Relaxed structures from a DFT study of an O vacancy in amorphous In2O3

They can include metastable forms and reference structures, such as a clean host or a free molecule. Learned potentials proposed many of the starting structures, and made any amorphous part.

A periodic cell (In72O107, charge +2), relaxed in r2SCAN:
179
Lattice="13.4645 0 0 0 13.4645 0 0 0 13.4645" pbc="T T T"
O 2.943 1.935 0.143
O 0.617 4.276 0.104
O 8.467 1.746 0.181
In 0.009 6.387 0.191
In 0.993 0.71 0.302
In 10.307 7.446 0.347
In 7.217 13.439 0.296
In 10.432 1.028 0.428
In 7.755 5.27 0.363
O 6.963 9.728 0.411
In 4.81 3.008 0.576
In 9.045 10.441 0.58
O 5.586 12.086 0.63
In 3.919 13.41 0.589
O 4.158 7.967 0.721
O 12.412 0.338 0.991
In 3.379 6.033 0.969
In 6.311 7.854 1.046
O 2.033 12.485 0.997
O 11.42 3.002 1.109
O 9.96 12.469 1.196
O 5.871 5.776 1.411
O 11.784 6.367 1.429
O 8.406 7.106 1.456
O 12.99 10.823 1.636
O 10.421 9.245 1.733
O 1.931 9.151 1.935
O 3.491 4.128 1.994
O 1.339 6.015 1.952
O 8.909 4.443 2.071
O 1 1.798 2.211
O 6.098 3.001 2.25
In 1.37 3.871 2.167
O 7.331 0.468 2.326
In 8.211 2.505 2.397
In 11.079 4.687 2.378
In 6.03 10.916 2.397
In 11.76 12.316 2.413
O 4.075 0.875 2.47
In 1.667 11.155 2.579
O 10.06 1.347 2.716
O 8.125 11 2.662
In 12.329 1.822 2.758
O 5.893 8.869 2.902
In 12.312 9.238 2.914
In 3.831 8.772 2.983
O 3.874 10.926 2.987
In 5.207 4.937 3.194
O 3.741 6.637 3.223
In 8.947 12.957 3.205
O 12.84 3.831 3.332
In 8.548 6.291 3.405
In 5.758 1.199 3.655
O 12.582 0.109 3.844
In 2.446 1.204 3.79
In 1.741 6.941 3.805
In 9.243 9.714 3.914
O 10.484 11.608 3.952
O 10.438 5.671 4.12
O 13.366 7.825 4.096
O 5.976 12.385 4.126
O 1.985 12.651 4.128
O 0.095 10.699 4.232
O 6.896 5.597 4.381
O 7.477 2.257 4.5
O 1.869 3.079 4.533
O 8.243 8.024 4.512
O 11.032 8.932 4.513
O 2.586 8.81 4.829
In 3.957 12.028 4.806
O 4.904 3.85 4.94
O 4.243 0.747 5.174
In 11.585 7.086 5.228
In 0.067 3.852 5.362
O 1.624 5.58 5.429
In 0.127 12.573 5.359
O 8.652 13.197 5.37
In 6.896 4.021 5.717
O 5.57 10.018 5.678
In 6.651 8.219 5.751
In 0.618 9.361 5.774
In 6.935 11.688 5.845
In 3.154 4.165 5.903
O 8.623 10.528 5.978
In 10.306 11.998 6.029
O 11.956 2.716 6.174
In 8.49 1.561 6.342
O 12.556 5.445 6.297
O 1.167 0.589 6.452
O 8.914 3.599 6.612
In 3.81 9.161 6.648
O 4.965 7.325 6.652
O 3.41 11.476 6.746
In 10.769 4.403 6.796
O 12.811 8 6.841
O 11.952 13.089 6.753
O 10.155 6.594 6.885
In 4.83 1.147 7.141
O 6.583 2.315 7.122
O 0.516 11.054 7.227
In 1.056 6.5 7.259
O 3.658 2.816 7.366
O 1.896 8.489 7.404
O 10.842 10.677 7.528
O 6.208 12.747 7.518
In 13.004 1.487 7.558
O 6.843 5.206 7.56
O 7.675 8.381 7.657
O 2.895 5.399 7.878
In 1.952 12.729 7.911
O 0.682 3.397 7.994
In 8.423 6.517 8.004
In 9.088 9.817 8.145
O 8.944 0.829 8.233
In 4.888 6.038 8.3
In 11.637 7.186 8.397
O 4.617 9.597 8.557
In 12.253 11.778 8.569
O 3.799 0.153 8.69
In 4.661 11.625 8.677
In 6.989 3.4 8.892
O 11.005 5.089 8.876
In 2.608 3.49 8.975
In 1.164 9.667 9.009
O 0.246 13.414 9.022
O 0.099 6.456 9.158
In 7.417 13.185 9.311
O 12.023 2.227 9.376
In 12.938 4.298 9.532
O 10.305 8.388 9.462
O 2.424 11.326 9.496
O 8.551 11.328 9.503
O 5.376 4.45 9.667
In 10.092 1.523 9.879
O 12.777 10.101 9.866
O 6.353 1.622 9.965
O 8.33 6.264 10.042
O 11.173 12.962 10.056
O 8.723 3.275 10.26
O 4.219 6.723 10.303
O 2.226 8.548 10.381
In 4.375 8.824 10.443
O 5.739 12.287 10.452
O 3.246 2.421 10.601
O 1.488 4.56 10.559
In 4.535 0.792 10.747
In 1.924 6.575 10.65
In 12.85 0.647 10.832
In 9.901 5.021 10.797
O 6.4 9.242 10.898
O 8.605 0.466 11.018
In 11.367 9.073 11.169
In 9.616 12.036 11.166
In 7.883 7.881 11.317
O 11.934 4.69 11.359
In 5.381 5.34 11.548
In 2.251 11.57 11.565
In 7.465 2.203 11.775
O 11.134 1.614 11.968
O 3.418 13.13 12.042
O 0.461 1.997 12.097
O 3.932 10.147 12.092
O 0.4 12.754 12.1
In 2.187 3.32 12.186
In 6.052 10.85 12.23
O 11.013 10.894 12.291
O 9.416 8.802 12.361
O 6.624 6.748 12.526
O 1.076 10.108 12.47
O 12.148 7.805 12.626
In 12.354 3.266 12.744
O 6.589 3.898 12.66
O 9.488 5.716 12.708
O 8.068 11.818 12.661
O 3.83 4.644 12.796
O 1.853 6.941 12.786
O 5.704 1.235 12.863
In 12.908 11.18 13.039
In 2.519 8.943 13.328

A periodic cell (In72O107, charge +2), relaxed in HSE06:
179
Lattice="13.4645 0 0 0 13.4645 0 0 0 13.4645" pbc="T T T"
O 2.952 1.943 0.14
O 0.61 4.275 0.082
O 8.455 1.717 0.183
In 0.006 6.384 0.169
In 0.987 0.704 0.301
In 10.312 7.439 0.316
O 7.019 9.67 0.322
In 7.208 13.424 0.305
In 10.42 1.029 0.441
In 7.751 5.269 0.369
In 4.806 3.017 0.582
In 9.034 10.422 0.592
O 5.585 12.06 0.645
In 3.933 13.423 0.573
O 4.158 7.931 0.663
O 12.409 0.358 1.006
In 3.38 6.034 0.981
In 6.296 7.858 1.026
O 2.05 12.519 1.014
O 11.417 2.994 1.095
O 9.967 12.464 1.206
O 5.872 5.784 1.423
O 11.772 6.319 1.355
O 8.402 7.102 1.444
O 12.986 10.842 1.648
O 10.441 9.239 1.682
O 1.332 6.016 1.945
O 1.985 9.205 1.914
O 3.478 4.137 2.001
In 1.353 3.886 2.12
O 8.897 4.416 2.051
O 1.001 1.823 2.192
O 7.326 0.45 2.332
O 6.077 2.988 2.256
In 11.052 4.683 2.339
In 8.189 2.5 2.408
In 6 10.97 2.448
In 11.753 12.332 2.41
O 4.083 0.859 2.468
In 1.677 11.184 2.581
O 10.039 1.346 2.707
In 12.327 1.824 2.734
O 8.108 10.992 2.67
O 5.842 8.932 2.81
In 12.276 9.277 2.927
In 3.812 8.793 2.998
O 3.852 10.951 3.06
In 5.209 4.943 3.198
O 3.722 6.663 3.207
In 8.95 12.953 3.199
O 12.821 3.823 3.302
In 8.541 6.319 3.39
In 2.449 1.232 3.74
In 5.757 1.187 3.651
O 12.565 0.124 3.835
In 1.727 6.934 3.804
O 10.437 5.726 4.04
O 13.357 7.847 4.047
In 9.2 9.727 3.964
O 10.478 11.605 3.952
O 1.965 12.702 4.119
O 5.959 12.392 4.164
O 6.94 5.52 4.33
O 0.107 10.716 4.253
O 7.443 2.236 4.508
O 8.154 8.044 4.492
O 10.987 8.905 4.486
O 1.852 3.061 4.557
O 2.582 8.788 4.846
In 3.922 12.086 4.83
O 4.895 3.938 4.978
O 4.246 0.779 5.175
In 11.596 7.072 5.191
In 0.043 3.852 5.315
O 1.614 5.579 5.431
In 0.12 12.603 5.351
O 8.661 13.203 5.371
In 6.905 4.022 5.722
O 5.588 10.018 5.718
In 0.628 9.371 5.778
In 3.13 4.145 5.911
In 6.693 8.273 5.868
In 6.928 11.7 5.867
O 8.607 10.54 5.988
In 10.308 12.014 6.021
O 11.993 2.713 6.2
O 12.525 5.424 6.241
In 8.466 1.554 6.349
O 1.156 0.564 6.492
O 8.941 3.571 6.548
O 5.009 7.356 6.725
In 3.816 9.168 6.658
O 3.411 11.49 6.749
O 11.957 13.082 6.745
In 10.78 4.376 6.809
O 12.835 7.971 6.795
O 10.161 6.566 6.871
In 4.819 1.163 7.144
O 6.573 2.328 7.138
O 0.523 11.041 7.245
In 1.09 6.513 7.255
O 3.641 2.813 7.379
O 1.902 8.501 7.41
O 10.833 10.715 7.524
O 6.211 12.755 7.53
In 13.012 1.483 7.584
O 6.885 5.196 7.572
O 7.75 8.382 7.705
O 2.911 5.388 7.868
In 1.941 12.717 7.929
In 8.459 6.503 8.025
O 0.676 3.366 8.061
O 8.911 0.847 8.247
In 9.133 9.828 8.189
In 4.898 6.019 8.311
In 11.658 7.155 8.352
O 4.592 9.628 8.566
In 12.261 11.776 8.57
O 3.802 0.154 8.686
In 4.663 11.643 8.681
In 6.99 3.386 8.912
O 11.008 5.073 8.869
In 2.591 3.488 8.981
In 1.175 9.678 9.015
O 0.235 13.402 9.042
O 0.101 6.428 9.117
In 7.418 13.181 9.331
O 12.004 2.203 9.387
O 10.385 8.397 9.414
In 12.933 4.29 9.54
O 2.417 11.337 9.514
O 8.563 11.329 9.526
O 5.421 4.476 9.682
In 10.085 1.506 9.883
O 12.794 10.108 9.86
O 6.349 1.623 9.996
O 8.39 6.302 10.053
O 11.166 12.953 10.057
O 8.716 3.27 10.273
O 4.22 6.719 10.305
O 2.229 8.534 10.363
In 4.373 8.82 10.432
O 5.743 12.286 10.449
O 3.258 2.433 10.598
O 1.5 4.574 10.57
In 4.529 0.794 10.741
In 1.943 6.573 10.663
In 12.835 0.626 10.846
In 9.898 5.011 10.807
O 6.392 9.222 10.886
O 8.607 0.461 11.02
In 11.385 9.061 11.148
In 9.623 12.037 11.184
O 11.917 4.644 11.348
In 7.87 7.88 11.345
In 5.371 5.332 11.566
In 2.26 11.575 11.574
In 7.461 2.195 11.793
O 11.137 1.585 11.987
O 3.423 13.133 12.037
O 0.465 1.983 12.101
O 3.942 10.143 12.075
O 0.388 12.744 12.123
In 2.19 3.311 12.181
In 6.069 10.824 12.224
O 9.445 8.777 12.316
O 11.039 10.883 12.262
O 6.623 6.723 12.52
O 1.104 10.125 12.491
O 12.158 7.794 12.594
In 12.354 3.242 12.739
O 6.582 3.886 12.676
O 9.478 5.698 12.711
O 8.077 11.821 12.679
O 3.827 4.642 12.806
O 1.835 6.952 12.78
O 5.701 1.219 12.891
In 12.912 11.152 13.041
In 2.538 8.938 13.319

A periodic cell (In72O107, charge +2), relaxed in r2SCAN:
179
Lattice="13.4645 0 0 0 13.4645 0 0 0 13.4645" pbc="T T T"
O 0.523 4.159 0.037
In 7.064 0.146 0.192
O 8.498 1.73 0.232
O 2.313 1.932 0.251
In 7.775 5.185 0.336
O 11.482 5.668 0.264
In 10.492 1.015 0.48
In 4.954 3.147 0.466
O 4.101 7.831 0.504
In 3.821 0.024 0.634
In 0.787 0.576 0.638
In 0.022 6.274 0.595
O 5.56 12.016 0.601
In 8.846 10.663 0.716
O 12.293 13.321 0.682
In 3.357 5.942 0.931
In 10.456 7.621 0.938
In 6.251 7.798 0.915
O 11.556 2.746 1.025
O 2.018 12.384 0.958
O 12.513 8.04 1.088
O 8.434 7.017 1.318
O 9.83 12.541 1.279
O 5.933 5.696 1.422
O 13.035 10.871 1.664
O 10.187 9.529 1.826
O 3.533 4.021 1.897
O 1.975 9.117 1.926
In 1.41 3.547 2.011
In 11.053 4.547 2.037
O 8.91 4.364 2.139
O 1.407 5.747 2.079
O 7.2 0.464 2.281
O 6.063 2.996 2.26
In 11.623 12.169 2.427
O 0.73 1.623 2.525
In 8.146 2.465 2.467
In 5.88 11.092 2.509
O 3.874 0.82 2.584
O 5.847 8.987 2.567
In 1.686 11.126 2.575
O 7.963 11.013 2.711
In 12.66 9.126 2.827
O 10.017 1.363 2.861
In 3.84 8.75 2.975
O 10.674 6.358 3.113
O 3.827 6.602 3.121
O 3.827 10.898 3.105
O 12.772 3.923 3.179
In 5.214 4.876 3.208
In 8.807 12.964 3.208
In 8.556 6.268 3.291
In 12.095 1.879 3.42
In 5.606 1.226 3.667
O 12.529 13.373 3.79
In 1.9 6.754 3.886
In 9.352 9.716 3.891
O 10.347 11.631 4.018
In 2.281 1.15 4.071
O 0.101 7.698 4.142
O 1.93 12.564 4.132
O 0.221 10.535 4.226
O 5.867 12.455 4.196
O 6.967 5.573 4.356
O 8.355 7.998 4.438
O 11.228 8.957 4.402
O 7.333 2.222 4.471
O 1.869 3.138 4.507
O 2.689 8.648 4.84
In 3.871 12.095 4.88
O 4.881 3.977 5.049
In 11.707 7.061 4.972
O 4.166 0.791 5.31
In 0.04 4.005 5.263
In 0.073 12.388 5.321
O 8.48 13.129 5.316
O 12.057 2.452 5.556
O 1.576 5.536 5.559
O 5.659 9.908 5.582
In 6.921 4.064 5.752
O 11.924 5.241 5.796
In 6.861 8.185 5.815
In 0.65 9.225 5.786
In 6.876 11.628 5.844
In 3.098 3.985 6.037
O 8.559 10.451 6.034
In 10.162 12.083 6.091
O 1.2 0.498 6.263
In 8.341 1.504 6.252
O 8.985 3.478 6.302
O 5.101 7.333 6.551
In 3.904 9.136 6.587
O 11.927 13.09 6.658
O 12.828 7.809 6.808
O 3.386 11.38 6.755
O 6.531 2.36 7.035
In 10.837 3.94 6.974
In 13.02 1.47 7.231
O 0.498 11.063 7.167
In 4.843 1.106 7.335
In 1.376 6.511 7.385
O 1.932 8.534 7.401
O 3.496 2.668 7.546
O 0.477 3.441 7.515
O 10.792 10.757 7.513
O 6.119 12.625 7.521
O 7.941 8.122 7.625
O 6.993 5.152 7.706
O 3.155 5.398 7.812
In 1.899 12.728 7.885
O 8.922 0.521 7.991
O 10.476 5.704 8.136
In 5.125 6.143 8.226
In 9.072 9.815 8.155
O 11.541 2.563 8.517
In 8.568 6.358 8.47
In 12.255 11.827 8.48
In 11.821 7.261 8.578
O 4.537 9.538 8.565
O 3.672 0.038 8.73
In 4.576 11.563 8.724
O 0.157 0.101 8.886
In 6.85 3.233 8.926
O 0.08 6.056 8.886
In 1.214 9.66 9.057
In 3.182 3.752 9.255
O 10.292 8.512 9.325
In 7.345 13.116 9.28
O 6.027 1.369 9.476
In 10.013 1.482 9.525
In 13.216 3.931 9.458
O 2.349 11.326 9.543
O 5.232 4.328 9.635
O 8.533 11.307 9.566
O 8.698 3.192 9.835
O 12.815 10.229 9.789
O 11.151 13.049 9.972
O 4.894 6.824 10.157
O 2.16 8.246 10.27
O 1.656 4.683 10.484
O 8.542 6.431 10.497
In 4.307 8.739 10.459
O 5.688 12.242 10.483
In 12.813 0.633 10.809
In 4.516 0.734 10.783
O 3.272 2.38 10.772
In 0.948 6.674 10.845
O 6.359 9.33 10.83
O 8.555 0.591 10.884
O 11.846 4.627 10.904
O 12.345 7.35 10.856
In 11.381 9.177 11.023
O 0.141 2.511 11.128
In 9.57 12.18 11.172
In 5.43 5.328 11.515
In 10.397 5.982 11.481
In 7.841 8.118 11.585
In 2.191 11.589 11.629
O 11.02 1.649 11.885
In 8.424 2.765 11.861
In 1.996 3.297 12.13
O 3.81 10.07 12.062
O 0.441 12.889 12.073
O 3.446 13.068 12.093
In 5.981 10.882 12.186
O 10.92 10.864 12.234
O 9.944 7.989 12.312
O 0.92 10.125 12.434
In 12.117 3.435 12.565
O 6.607 3.798 12.553
O 9.377 4.481 12.612
O 6.688 6.672 12.57
O 3.831 4.613 12.727
O 7.998 11.96 12.667
O 1.599 6.928 12.862
O 5.353 1.245 13.081
In 12.822 11.349 13.08
In 2.381 8.893 13.302
O 7.31 9.418 13.379

A periodic cell (In72O107, charge +2), relaxed in HSE06:
179
Lattice="13.4645 0 0 0 13.4645 0 0 0 13.4645" pbc="T T T"
O 0.505 4.166 0.008
In 7.061 0.152 0.195
O 8.501 1.715 0.213
O 2.251 1.949 0.245
In 7.789 5.198 0.345
O 11.463 5.701 0.291
O 4.111 7.724 0.295
In 10.492 1.02 0.486
In 4.977 3.166 0.476
In 3.825 0.038 0.627
In 0 6.281 0.601
O 5.559 12.025 0.603
In 0.774 0.565 0.653
In 8.791 10.673 0.746
O 12.289 13.318 0.692
In 3.339 5.929 0.921
In 10.45 7.643 0.924
In 6.201 7.788 0.873
O 11.537 2.764 0.987
O 2.031 12.413 0.987
O 12.497 8.03 1.15
O 8.453 7.011 1.322
O 9.827 12.541 1.289
O 5.941 5.704 1.423
O 13.031 10.871 1.677
O 10.14 9.533 1.811
In 1.398 3.532 1.939
O 3.526 4.025 1.89
O 2.068 9.149 1.898
In 11.041 4.538 2.031
O 8.908 4.349 2.118
O 1.391 5.722 2.067
O 7.216 0.474 2.28
O 6.061 3 2.274
In 11.615 12.171 2.42
O 0.734 1.637 2.527
In 8.141 2.473 2.487
O 5.765 9.017 2.473
In 5.851 11.109 2.51
O 3.887 0.83 2.574
In 1.704 11.134 2.577
O 7.932 11.025 2.723
O 10.019 1.369 2.859
In 12.664 9.138 2.856
O 3.807 6.627 3.076
In 3.829 8.776 3.069
O 12.742 3.89 3.185
In 5.225 4.886 3.201
O 10.66 6.3 3.174
O 3.822 10.915 3.169
In 8.808 12.965 3.206
In 8.56 6.278 3.29
In 12.088 1.867 3.449
In 5.615 1.212 3.656
O 12.521 13.362 3.786
In 1.897 6.717 3.878
In 9.348 9.701 3.873
In 2.298 1.163 4.03
O 10.336 11.611 4.003
O 0.128 7.7 4.137
O 1.932 12.591 4.129
O 0.257 10.526 4.234
O 5.861 12.461 4.205
O 7.007 5.503 4.316
O 8.285 8.025 4.404
O 11.214 8.917 4.377
O 7.319 2.204 4.479
O 1.872 3.108 4.559
O 2.702 8.611 4.885
In 3.862 12.126 4.909
In 11.744 7.03 4.954
O 4.88 4.058 5.064
O 4.173 0.807 5.305
In 0.048 3.975 5.265
In 0.087 12.395 5.318
O 8.505 13.134 5.315
O 12.066 2.436 5.564
O 1.583 5.524 5.56
O 5.657 9.93 5.61
In 6.922 4.062 5.756
O 11.962 5.226 5.813
In 0.662 9.224 5.804
In 6.88 11.649 5.846
In 6.902 8.267 5.877
In 3.107 3.977 6.042
O 8.537 10.45 6.045
In 10.174 12.07 6.064
O 1.185 0.477 6.297
In 8.325 1.502 6.259
O 8.987 3.461 6.295
O 5.157 7.378 6.607
In 3.915 9.139 6.619
O 11.927 13.074 6.642
O 12.835 7.799 6.787
O 3.389 11.38 6.762
O 6.521 2.369 7.04
In 10.838 3.93 6.956
O 0.5 11.061 7.148
In 13.007 1.456 7.245
In 4.836 1.112 7.333
In 1.383 6.507 7.377
O 1.93 8.528 7.42
O 0.45 3.417 7.54
O 10.78 10.782 7.508
O 6.114 12.629 7.522
O 3.523 2.691 7.559
O 8.001 8.126 7.64
O 6.994 5.148 7.722
O 3.164 5.405 7.81
In 1.883 12.718 7.895
O 8.876 0.54 8.002
O 10.471 5.709 8.094
In 5.13 6.138 8.235
In 9.096 9.826 8.173
O 11.503 2.553 8.503
In 8.574 6.343 8.469
In 12.262 11.817 8.469
In 11.827 7.244 8.551
O 4.503 9.562 8.596
O 3.664 0.036 8.713
In 4.574 11.576 8.72
O 0.139 0.084 8.892
In 6.826 3.221 8.935
O 0.09 6.064 8.878
In 1.246 9.655 9.079
In 3.189 3.767 9.261
O 10.354 8.535 9.296
In 7.337 13.114 9.292
O 6.007 1.358 9.477
In 9.993 1.468 9.518
In 13.209 3.931 9.458
O 2.336 11.342 9.555
O 8.532 11.304 9.572
O 5.233 4.332 9.656
O 12.843 10.218 9.759
O 8.656 3.158 9.857
O 11.147 13.047 9.957
O 4.905 6.823 10.159
O 2.17 8.246 10.299
O 1.651 4.685 10.476
O 8.602 6.477 10.48
In 4.329 8.733 10.476
O 5.676 12.239 10.479
In 12.803 0.614 10.812
In 4.482 0.729 10.751
O 3.256 2.379 10.754
In 0.946 6.676 10.841
O 6.375 9.319 10.847
O 8.565 0.563 10.876
O 11.84 4.62 10.905
O 12.35 7.342 10.851
In 11.412 9.175 10.995
O 0.13 2.499 11.102
In 9.578 12.171 11.165
In 5.417 5.341 11.536
In 10.417 5.992 11.497
In 7.859 8.114 11.597
In 2.201 11.597 11.636
O 11.043 1.615 11.894
In 8.416 2.788 11.879
O 3.828 10.085 12.05
In 1.981 3.288 12.107
O 0.434 12.887 12.084
O 3.438 13.09 12.092
In 5.99 10.88 12.179
O 10.975 10.871 12.18
O 9.961 8.002 12.306
In 12.122 3.406 12.539
O 0.956 10.149 12.47
O 6.61 3.815 12.571
O 9.367 4.503 12.596
O 6.719 6.658 12.559
O 3.832 4.59 12.726
O 7.997 11.96 12.678
O 1.538 6.944 12.858
O 5.349 1.257 13.119
In 12.834 11.346 13.088
In 2.41 8.876 13.278
O 7.298 9.409 13.38

A periodic cell (In72O107), relaxed in r2SCAN:
179
Lattice="13.4645 0 0 0 13.4645 0 0 0 13.4645" pbc="T T T"
In 7.16 0.095 0.072
O 0.626 4.234 0.111
In 0.044 6.385 0.136
O 4.377 7.622 0.139
In 0.916 0.592 0.315
O 8.459 1.755 0.293
O 2.869 1.978 0.26
In 7.914 5.244 0.331
In 10.431 1.051 0.479
In 4.807 3.008 0.528
In 10.529 7.721 0.485
O 5.625 12.026 0.508
In 3.924 13.45 0.527
In 9.113 10.656 0.602
In 6.435 7.884 0.778
In 3.276 6.03 0.876
O 12.386 0.408 1.085
O 2.088 12.504 1.051
O 11.419 2.997 1.151
O 11.758 6.18 1.159
O 9.987 12.52 1.22
O 8.697 7.057 1.266
O 6.362 5.945 1.688
O 13.039 10.768 1.67
O 10.449 9.384 1.85
O 2.245 9.128 1.944
O 3.514 4.215 1.993
O 1.328 6.02 1.953
In 1.367 3.853 2.135
O 7.228 0.386 2.248
O 0.978 1.791 2.247
O 6.055 3.04 2.244
O 8.903 4.423 2.166
O 5.792 9.205 2.249
In 8.163 2.487 2.377
In 11.053 4.697 2.396
In 11.791 12.297 2.377
O 4.1 0.788 2.489
In 5.96 11.267 2.459
O 8.076 11.047 2.571
In 1.713 11.128 2.564
O 10.016 1.359 2.756
In 12.307 1.828 2.802
O 3.839 6.779 3.091
In 12.31 9.354 3.112
O 3.86 11.048 3.143
In 5.227 5.028 3.152
In 4.012 8.912 3.209
In 8.914 12.993 3.204
In 8.443 6.324 3.256
O 12.826 3.837 3.355
In 2.45 1.216 3.731
In 5.733 1.257 3.685
In 1.802 7.007 3.752
O 12.507 0.093 3.875
In 9.225 9.742 3.868
O 10.469 11.594 3.936
O 10.422 5.909 3.964
O 13.384 7.84 4.103
O 7.995 8.157 4.14
O 1.905 12.701 4.137
O 5.941 12.459 4.243
O 0.148 10.69 4.322
O 7.481 2.26 4.431
O 1.897 3.064 4.559
O 6.884 5.804 4.569
O 10.981 8.96 4.646
O 4.937 3.905 4.864
O 2.61 8.773 4.863
In 3.86 12.188 4.917
O 4.208 0.842 5.234
In 11.591 7.077 5.282
In 0.095 3.791 5.367
O 1.715 5.609 5.369
In 0.077 12.592 5.377
O 8.653 13.181 5.359
O 5.552 9.786 5.455
In 6.933 4.036 5.671
In 6.638 7.935 5.667
In 3.206 4.158 5.894
In 0.657 9.337 5.862
O 8.569 10.504 5.949
In 6.837 11.565 5.876
In 10.251 11.927 6.056
O 12.004 2.647 6.228
O 12.601 5.388 6.247
In 8.554 1.581 6.27
O 9.015 3.63 6.375
O 1.105 0.516 6.562
O 4.914 7.247 6.681
In 3.852 9.135 6.676
O 3.354 11.382 6.753
O 11.905 12.988 6.796
In 10.85 4.342 6.901
O 12.862 7.932 6.869
O 6.65 2.341 6.982
O 10.249 6.54 6.957
In 1.115 6.467 7.218
In 4.889 1.155 7.289
O 0.454 10.963 7.347
O 3.758 2.865 7.387
O 6.839 5.153 7.541
O 7.696 8.266 7.494
O 1.933 8.477 7.454
O 6.079 12.692 7.461
O 10.696 10.612 7.639
In 12.976 1.426 7.673
O 2.908 5.349 7.884
In 8.451 6.417 7.951
In 1.859 12.641 8.001
O 0.694 3.284 8.065
O 8.941 0.871 8.181
In 8.829 9.87 8.172
In 4.904 5.97 8.326
O 4.679 9.617 8.545
In 11.733 7.18 8.559
In 12.164 11.695 8.633
O 3.652 0.097 8.684
In 4.602 11.64 8.734
In 6.951 3.328 8.856
O 11.127 4.995 8.918
In 2.624 3.437 8.983
O 0.277 6.34 9.132
In 1.114 9.613 9.08
O 0.129 13.297 9.138
O 8.26 11.575 9.239
In 7.308 13.378 9.298
O 5.948 1.517 9.412
O 11.998 2.134 9.476
In 13.002 4.242 9.606
O 2.393 11.254 9.568
O 5.432 4.448 9.724
In 10.022 1.47 9.878
O 8.76 3.372 9.961
O 8.431 6.383 9.967
O 12.775 10.136 10.051
O 10.978 12.832 10.146
O 9.418 9.421 10.225
O 4.225 6.7 10.293
O 2.232 8.512 10.415
In 4.359 8.813 10.426
O 5.647 12.334 10.509
O 3.219 2.393 10.629
O 1.519 4.486 10.601
In 1.981 6.508 10.613
In 4.489 0.776 10.781
O 6.37 9.218 10.806
In 10.006 5.278 10.85
In 11.332 8.662 10.928
In 9.496 11.536 10.942
In 12.703 0.478 10.973
O 8.329 0.787 11.042
In 8.038 8.066 11.306
O 12.075 4.858 11.451
In 5.408 5.371 11.591
In 2.147 11.568 11.628
In 8.075 2.73 11.908
O 11.048 1.62 12.004
O 9.958 7.287 11.977
O 3.158 13.241 12.033
O 4.003 10.19 12.069
In 6.118 10.846 12.113
O 0.368 1.895 12.155
In 2.138 3.234 12.214
O 0.133 12.497 12.249
O 6.869 6.643 12.439
O 10.711 10.517 12.443
O 8.055 11.897 12.543
O 9.335 4.316 12.57
O 1.253 10.06 12.649
In 12.278 3.291 12.752
O 6.506 3.862 12.752
O 3.822 4.615 12.774
O 1.852 6.907 12.758
O 5.474 1.183 12.894
O 12.393 8.313 12.901
In 12.778 10.561 12.954
O 7.628 9.353 13.233
In 2.755 8.898 13.324
